Relaxed structures from a DFT study of the aqueous equilibrium [SnCl(OH)3(H2O)2] ⇌ [SnCl(OH)4(H2O)]⁻ + H⁺

They can include metastable forms and fragments. Learned potentials proposed many of the starting structures.

A dissolved species (1 Cl, 7 H, 5 O and 1 Sn atoms, singlet), relaxed in B3LYP-D4 in a continuum of water:
14
pbc="F F F"
Sn -0.091 -0.373 -0.538
Cl 0.779 -1.934 -2.189
O -0.75 1.106 1.091
O 1.898 -0.39 0.581
O -1.927 -0.237 -1.388
O -0.473 -1.734 0.9
O 0.776 1.282 -1.301
H 0.338 1.519 -2.134
H -0.697 0.764 2
H 2.386 0.451 0.546
H -1.327 -2.158 0.716
H -2.485 0.385 -0.894
H 1.844 -0.635 1.521
H -0.271 1.953 1.088

A dissolved species (1 Cl, 5 H, 4 O and 1 Sn atoms, singlet), relaxed in B3LYP-D4 in a continuum of water:
11
pbc="F F F"
Sn 0.38 -0.13 0.07
Cl 2.522 -0.973 0.843
O 0.92 1.748 -0.303
O -0.68 -0.474 1.72
O 0.117 -1.359 -1.472
O -1.575 0.679 -0.72
H -2.306 0.038 -0.755
H -0.126 -0.867 2.415
H 0.828 -2.02 -1.516
H 1.841 1.905 -0.036
H -1.922 1.454 -0.245

A dissolved species (1 Cl, 7 H, 5 O and 1 Sn atoms, singlet), relaxed in B3LYP-D4 in a continuum of water:
14
pbc="F F F"
Sn -0.195 -0.27 -0.451
Cl 0.652 -1.665 -2.264
O -0.787 1.137 1.223
O 1.898 -0.246 0.503
O -2.152 -0.187 -0.977
O -0.358 -1.705 0.956
O 0.435 1.486 -1.221
H 0.826 1.352 -2.098
H -0.67 0.783 2.121
H 2.311 0.635 0.493
H -1.237 -2.112 0.889
H -2.312 -0.659 -1.81
H 1.939 -0.557 1.424
H -0.351 2.007 1.213

A dissolved species (1 Cl, 5 H, 4 O and 1 Sn atoms, singlet), relaxed in B3LYP-D4 in a continuum of water:
11
pbc="F F F"
Sn 0.152 -0.359 -0.391
Cl 1.114 -1.914 -1.972
O -0.778 1.097 1.096
O -1.632 -0.358 -1.269
O 0.397 -1.422 1.275
O 1.358 1.193 -0.704
H 1.984 1.015 -1.426
H -0.724 0.822 2.029
H 0.792 -2.289 1.085
H -2.249 0.215 -0.784
H -0.414 2 1.061

A dissolved species with 12 outer waters (1 Cl, 31 H, 17 O and 1 Sn atoms, singlet), relaxed in B3LYP-D4 in a continuum of water:
50
pbc="F F F"
Sn 0.333 -0.607 -0.561
Cl 1.297 -2.232 -2.126
O -0.414 0.859 0.858
O 2.134 -0.627 0.672
O -1.523 -0.508 -1.446
O -0.278 -2.061 0.758
O 1.134 0.988 -1.554
H 1.111 0.84 -2.533
H -0.667 0.438 1.73
H 2.725 0.144 0.46
H -1.065 -2.503 0.4
H -1.538 -0.973 -2.297
H 1.97 -0.589 1.678
H 0.207 1.629 1.059
O -3.763 -0.457 2.591
H -4.034 0.473 2.564
H -3.744 -0.747 1.643
O 3.273 1.667 -0.136
H 4.139 1.796 -0.552
H 2.613 1.533 -0.868
O -2.326 2.031 -2.099
H -1.61 2.615 -1.766
H -2.05 1.125 -1.811
O 0.952 0.639 -4.271
H 0.863 -0.318 -4.396
H 0.055 1.011 -4.472
O 1.151 2.95 1.239
H 0.78 3.384 0.439
H 2.029 2.635 0.939
O -1.056 -0.657 2.955
H -0.855 -1.349 2.277
H -2.042 -0.575 2.949
O -1.475 1.834 -4.688
H -2.127 1.328 -5.195
H -1.857 1.911 -3.774
O 1.772 -0.522 3.243
H 0.806 -0.464 3.373
H 2.019 -1.433 3.549
O -3.604 -1.403 0.041
H -2.85 -1.063 -0.509
H -4.398 -1.254 -0.494
O -0.002 3.4 -1.244
H 0.361 4.008 -1.905
H 0.447 2.524 -1.409
O 2.502 -3.085 3.806
H 2.135 -3.478 2.972
H 2.022 -3.521 4.526
O 1.465 -3.999 1.46
H 2.141 -4.049 0.768
H 0.842 -3.284 1.161

A dissolved species (1 Cl, 4 H, 4 O and 1 Sn atoms, charge -1, singlet), relaxed in B3LYP-D4 in a continuum of water:
10
pbc="F F F"
Sn -0.099 -0.004 0.078
Cl 2.421 0.106 0.331
O -0.052 1.698 -1
O 0.087 -1.753 -0.906
O -0.277 0.044 2.081
O -2.129 -0.088 0
H 0.865 1.987 -1.135
H 1.025 -1.975 -1.026
H 0.6 0.092 2.495
H -2.441 -0.108 -0.917

A dissolved species (1 Cl, 6 H, 5 O and 1 Sn atoms, charge -1, singlet), relaxed in B3LYP-D4 in a continuum of water:
13
pbc="F F F"
Sn 0.256 -0.327 -0.086
Cl 2.578 0.334 0.581
O 0.524 0.809 -1.766
O 0.811 -2.067 -1.011
O -0.041 -1.067 1.796
O -1.776 -0.503 -0.312
O -0.308 1.762 0.948
H -1.276 1.85 0.999
H -0.312 0.874 -2.254
H 0.818 -2.794 -0.37
H 0.784 -1.006 2.302
H -2.038 -0.379 -1.236
H -0.017 2.515 0.407

A dissolved species (1 Cl, 4 H, 4 O and 1 Sn atoms, charge -1, singlet), relaxed in B3LYP-D4 in a continuum of water:
10
pbc="F F F"
Sn 0.245 0.051 0.103
Cl 2.703 0.384 0.345
O 0.187 1.777 -0.945
O 0.581 -1.669 -0.899
O 0.12 0.113 2.114
O -1.781 -0.259 0.004
H -0.737 1.966 -1.178
H 1.534 -1.802 -1.033
H -0.805 -0.03 2.376
H -2.048 -0.531 -0.888

A dissolved species (1 Cl, 6 H, 5 O and 1 Sn atoms, charge -1, singlet), relaxed in B3LYP-D4 in a continuum of water:
13
pbc="F F F"
Sn 0.261 -0.307 -0.07
Cl 2.557 0.652 0.073
O 0.059 0.672 -1.86
O 0.927 -2.111 -0.775
O 0.378 -0.667 1.939
O -1.702 -0.909 -0.013
O -0.532 1.794 0.743
H -0.288 2.542 0.172
H -0.854 0.574 -2.175
H 1.876 -2.076 -0.97
H -0.437 -1.116 2.214
H -2.048 -1.065 -0.906
H -0.195 2.018 1.627

A dissolved species (1 Cl, 6 H, 5 O and 1 Sn atoms, charge -1, singlet), relaxed in B3LYP-D4 in a continuum of water:
13
pbc="F F F"
Sn -0.156 0.323 -0.478
Cl -0.542 1.974 -2.275
O 0.318 -1.269 -1.679
O 0.381 -1.198 1.26
O -2.044 -0.472 -0.471
O -0.723 1.526 1.089
O 1.816 0.902 -0.32
H -2.627 0.086 0.066
H 2.253 0.37 0.363
H 0.004 2.13 1.306
H 1.251 -1.202 -1.935
H -0.142 -1.047 2.066
H 0.213 -2.123 1.01

A dissolved species (1 Cl, 6 H, 5 O and 1 Sn atoms, charge -1, singlet), relaxed in B3LYP-D4 in a continuum of water:
13
pbc="F F F"
Sn -0.039 0.349 -0.488
Cl -0.422 1.92 -2.355
O 0.566 -1.256 -1.61
O 0.493 -1.092 1.321
O -1.926 -0.463 -0.471
O -0.635 1.608 1.022
O 1.92 0.947 -0.33
H -2.529 0.117 0.019
H 2.374 0.398 0.327
H 0.09 2.217 1.233
H -0.209 -1.776 -1.876
H -0.062 -0.937 2.104
H 0.38 -2.032 1.102

A dissolved species with 12 outer waters (1 Cl, 30 H, 17 O and 1 Sn atoms, charge -1, singlet), relaxed in B3LYP-D4 in a continuum of water:
49
pbc="F F F"
Sn 0.67 0.706 0.033
Cl 2.99 1.589 0.121
O 0.538 1.356 -1.933
O 1.275 -1.194 -0.471
O 0.781 0.447 2.078
O -1.307 0.143 0.132
O -0.028 2.792 0.505
H 0.267 3.454 -0.171
H -0.334 1.103 -2.291
H 2.193 -1.222 -0.812
H -0.086 0.15 2.4
H -1.672 -0.014 -0.766
H 0.241 3.089 1.419
O -0.701 -4.584 -1.219
H -0.334 -4.189 -0.387
H -1.648 -4.693 -1.046
O 0.758 4.039 -1.771
H 0.032 4.483 -2.234
H 0.683 3.079 -2.021
O 0.629 3.002 3.084
H 0.83 2.054 2.89
H -0.292 2.967 3.439
O 1.923 -0.226 -3.682
H 1.46 0.391 -3.055
H 1.359 -1.019 -3.668
O -0.052 -2.218 -2.592
H -0.357 -3.092 -2.259
H 0.433 -1.833 -1.813
O -1.839 -1.868 1.84
H -2.701 -2.245 1.609
H -1.691 -1.133 1.183
O -3.046 1.613 1.555
H -3.335 2.343 0.987
H -2.387 1.104 1.005
O -1.859 -0.205 -2.601
H -2.694 -0.398 -3.051
H -1.296 -1.018 -2.692
O 0.381 -3.279 0.967
H -0.438 -2.88 1.346
H 0.759 -2.535 0.424
O -2.022 2.753 3.822
H -2.391 2.31 3.014
H -2.155 2.116 4.54
O 3.819 -1.005 -1.815
H 3.234 -0.724 -2.561
H 3.994 -0.18 -1.331
O 2.103 -1.846 2.888
H 1.611 -2.498 2.353
H 1.703 -0.987 2.606

A dissolved species with 12 outer waters (1 Cl, 28 H, 16 O and 1 Sn atoms, charge -1, singlet), relaxed in B3LYP-D4 in a continuum of water:
46
pbc="F F F"
Sn -0.021 -1.82 0.662
Cl 2.473 -2.107 1.03
O 0.341 -0.474 -0.792
O -0.052 -3.819 0.336
O -0.285 -1.015 2.478
O -2.017 -1.758 0.296
H 1.282 -0.201 -0.902
H 0.827 -4.199 0.503
H 0.532 -0.548 2.772
H -2.218 -1.992 -0.639
O 1.205 1.928 -3.34
H 0.755 2.659 -2.852
H 0.51 1.242 -3.421
O 2.058 0.435 3.072
H 2.061 1.1 2.329
H 2.635 -0.278 2.751
O -1.942 1.199 2.372
H -2.772 0.829 1.993
H -1.366 0.401 2.471
O -2.498 -2.335 -2.429
H -1.884 -3.106 -2.454
H -1.98 -1.584 -2.788
O -0.096 3.834 -1.804
H -0.386 3.232 -1.077
H -0.914 4.15 -2.215
O 2.705 0.833 -1.349
H 3.533 0.454 -1.679
H 2.259 1.255 -2.13
O -0.595 1.978 0.124
H -0.348 1.096 -0.242
H -1.138 1.781 0.929
O -0.93 -0.024 -3.09
H -1.606 0.645 -2.901
H -0.496 -0.2 -2.211
O -0.788 -4.494 -2.196
H 0.003 -4.429 -2.751
H -0.478 -4.271 -1.28
O 2.03 2.203 1.01
H 1.072 2.24 0.775
H 2.423 1.752 0.231
O -4 -0.19 1.133
H -4.351 0.256 0.348
H -3.271 -0.783 0.791
O 2.936 1.524 5.458
H 2.183 1.462 6.064
H 2.61 1.134 4.613
